Relaxed point defects in Sc2Se3 (Fddd)

Each is one defect in a periodic cell, named by the atoms that it adds and removes. Nearby atoms may have rearranged, and its site needn't be the most stable one. Unless it was free, the lattice is the bulk crystal's, which may come from another functional.

One interstitial Mg atom (MgSc48Se72, charge +2), relaxed in r2SCAN:
121
Lattice="-7.7251 -5.4397 11.5431 7.7251 -5.4397 11.5431 3.8625 10.8794 11.5431" pbc="T T T"
Se 1 -1.327 4.777
Sc 0.984 1.363 4.848
Sc 2.9 -1.363 6.74
Se 2.857 1.333 6.773
Se -0.933 1.382 6.763
Sc -2.897 -4.083 8.679
Se -2.926 -1.362 8.656
Se 0.992 -1.374 8.655
Se 4.784 -1.364 8.661
Sc 0.948 1.373 8.684
Se 0.934 4.08 8.657
Se -4.871 -4.056 10.532
Se -0.922 -4.102 10.531
Sc 2.859 -1.324 10.546
Se 2.934 1.34 10.545
Se -1.002 1.386 10.541
Se 2.862 6.824 10.545
Se 2.896 -4.053 10.575
Se 6.762 -4.104 10.574
Sc -6.69 -4.08 12.517
Sc 0.898 -4.079 12.516
Mg 4.829 -4.08 12.51
Se 1.005 -1.39 12.55
Se 4.792 -1.367 12.546
Se -2.928 -1.337 12.543
Sc -2.896 1.36 12.512
Sc 4.843 1.396 12.493
Se 0.931 4.105 12.537
Se 4.867 4.053 12.538
Sc 0.951 6.762 12.483
Se 2.882 -4.089 14.4
Se 6.775 -4.069 14.4
Sc -0.973 -1.35 14.404
Sc 6.808 -1.29 14.435
Se -0.991 1.355 14.428
Se 2.943 1.36 14.41
Se 6.729 1.373 14.417
Sc 2.9 4.08 14.402
Se 2.851 6.801 14.407
Sc -0.98 -6.809 14.454
Se -4.868 -4.08 14.452
Se -0.925 -4.079 14.451
Sc -4.81 -1.345 14.459
Sc 2.867 -1.309 14.493
Sc -0.971 4.056 14.456
Sc 6.768 4.1 14.457
Sc 2.929 9.473 14.488
Se -2.936 -6.828 16.317
Se 0.992 -6.767 16.327
Se 4.784 -6.835 16.304
Se 0.933 -1.393 16.324
Se 8.666 -1.391 16.328
Se -2.856 -1.333 16.318
Se 4.875 -1.326 16.304
Sc -2.897 1.362 16.345
Se 1.006 4.106 16.31
Se 4.791 4.059 16.31
Sc 0.962 6.792 16.339
Sc 0.946 -4.079 16.392
Sc 4.834 1.37 16.356
Sc 2.903 -6.795 18.291
Se -0.928 -4.054 18.318
Se 2.863 -4.106 18.309
Sc -0.969 -1.351 18.294
Sc 6.753 -1.358 18.293
Se -0.998 1.337 18.31
Se 6.725 1.335 18.314
Se -4.785 1.388 18.314
Se 2.936 1.385 18.309
Sc 2.898 4.072 18.279
Se -0.931 6.824 18.31
Se 2.861 6.775 18.309
Se 6.787 6.82 18.305
Sc 4.805 6.779 20.142
Se 0.998 -6.804 20.205
Sc -2.894 -4.076 20.175
Sc 0.974 -4.075 20.235
Sc 4.828 -4.077 20.176
Se -2.867 -1.363 20.202
Se 0.938 -1.362 20.199
Se 4.855 -1.357 20.199
Sc -2.883 1.349 20.219
Sc 0.967 1.359 20.171
Sc 4.824 1.359 20.226
Sc 8.693 1.358 20.163
Se -2.92 4.095 20.196
Se 0.999 4.083 20.196
Se 4.801 4.086 20.202
Se 8.739 4.086 20.201
Sc 8.692 6.794 20.156
Sc 2.906 -6.792 22.117
Se -1.002 -4.055 22.084
Se 2.936 -4.105 22.086
Sc -0.954 -1.351 22.114
Sc 6.751 -1.362 22.113
Se -0.928 1.337 22.086
Se 6.798 1.338 22.082
Se 2.862 1.388 22.084
Sc 10.663 4.044 22.084
Sc 2.891 4.072 22.111
Sc 0.968 1.359 24.048
Se 1.011 -6.835 24.092
Se 4.867 -1.391 24.083
Se 0.93 -1.331 24.083
Se -2.934 4.108 24.091
Se 0.999 4.056 24.083
Se 4.786 4.113 24.09
Se 8.728 4.087 24.088
Sc 2.9 -1.361 25.937
Sc -0.955 4.073 25.942
Se 2.931 -4.08 25.971
Se 6.793 1.348 25.958
Se -0.938 1.365 25.968
Se 2.869 1.362 25.967
Sc 6.713 4.014 25.975
Se 4.795 -1.384 27.855
Se 1.004 -1.332 27.855
Sc 0.97 1.357 27.866
Sc 2.904 -1.365 29.813
Se 2.871 1.341 29.849
Sc 4.851 1.377 31.686
